Relaxed crystal structures

Li8PbO6 (R-3), relaxed in PBE:
{"group": "R-3", "cell": {"a": 5.59, "c": 15.842}, "sites": [["Li", "6c", 0, 0, 0.3517], ["Li", "18f", 0.022, 0.3724, 0.879], ["Pb", "3a", 0, 0, 0], ["O", "18f", 0.0075, 0.357, 0.7512]]}

Li2WO4 (I-42d), no spin, relaxed in PBE:
{"group": "I-42d", "cell": {"a": 7.246, "c": 6.975}, "sites": [["Li", "8d", 0.1272, 0.25, 0.125], ["W", "4b", 0, 0, 0.5], ["O", "16e", 0.2977, 0.4714, 0.1453]]}

Li6TeO6 (R-3), relaxed in PBE:
{"group": "R-3", "cell": {"a": 5.793, "c": 13.67}, "sites": [["Li", "18f", 0.0224, 0.4105, 0.8963], ["Te", "3a", 0, 0, 0], ["O", "18f", 0.0469, 0.403, 0.7494]]}

Li6TeO6 (R-3), no spin, relaxed in PBE:
{"group": "R-3", "cell": {"a": 8.12, "c": 7.206}, "sites": [["Li", "18f", 0.0465, 0.375, -0.0015], ["Te", "3a", 0, 0, 0], ["O", "18f", 0.138, 0.2322, 0.1501]]}

Li3BO3 (R3m), relaxed in PBE:
{"group": "R3m", "cell": {"a": 8.388, "c": 3.119}, "sites": [["Li", "9b", 0.1581, 0.8419, 0], ["B", "3a", 0, 0, 0.8445], ["O", "9b", 0.2375, 0.7625, 0.5207]]}

Li3BO3 (R-3c), no spin, relaxed in PBE:
{"group": "R-3c", "cell": {"a": 8.199, "c": 5.877}, "sites": [["Li", "18e", 0.4357, 0, 0.25], ["B", "6a", 0, 0, 0.25], ["O", "18e", 0.1703, 0, 0.25]]}
